Relaxed structures: Im-3m Mo(110) on P42/mnm IrO2(100)

2 cells of Mo(110) on 1 of IrO2(100), with [001] along [001]; the film is strained by +0.4% and +0.3% in the plane and −0.2% along its normal. The learned potential PET-MAD placed the film on the substrate, for up to three pairs of terminations. DFT then relaxed up to 6 Å on each side of the interface, with the rest of the substrate held and the rest of the film rigid, and the same atoms of each slab alone.

The interface (Ir6Mo12O12), relaxed in r2SCAN+rVV10:
30
Lattice="3.1588 0 0 0 4.4701 0 0 0 40.32" pbc="T T F"
O 3.157 1.662 7.45
Ir 1.576 2.199 8.453
O 3.156 3.123 9.302
O 1.58 0.891 9.851
Ir 0 0.009 10.695
O 1.58 3.613 11.565
O 3.158 1.378 12.085
Ir 1.579 2.235 12.952
O 0 3.09 13.807
O 1.579 0.855 14.332
Ir 0 4.469 15.19
O 1.579 3.591 16.013
O 0 1.353 16.597
Ir 1.58 2.252 17.42
O 0 3.176 18.2
O 1.579 0.947 18.909
Ir 0 0.066 19.758
O 1.58 3.371 20.509
Mo 3.15 2.312 21.806
Mo 1.577 0.293 21.984
Mo 3.155 0.242 24.13
Mo 1.575 2.504 24.068
Mo 1.576 0.268 26.304
Mo 3.153 2.497 26.319
Mo 3.155 0.266 28.522
Mo 1.576 2.501 28.522
Mo 1.579 0.266 30.742
Mo 3.158 2.501 30.742
Mo 0.001 0.263 32.853
Mo 1.58 2.498 32.853

The strained slab of Im-3m Mo(110) alone (Mo12), relaxed in r2SCAN+rVV10:
12
Lattice="3.1588 0 0 0 4.4701 0 0 0 24" pbc="T T F"
Mo 1.573 0.259 6.564
Mo 3.153 2.494 6.564
Mo 3.152 0.259 8.67
Mo 1.572 2.494 8.67
Mo 1.573 0.259 10.886
Mo 3.151 2.494 10.886
Mo 3.151 0.26 13.103
Mo 1.572 2.495 13.103
Mo 1.575 0.259 15.324
Mo 3.154 2.494 15.324
Mo 3.156 0.256 17.434
Mo 1.576 2.491 17.434
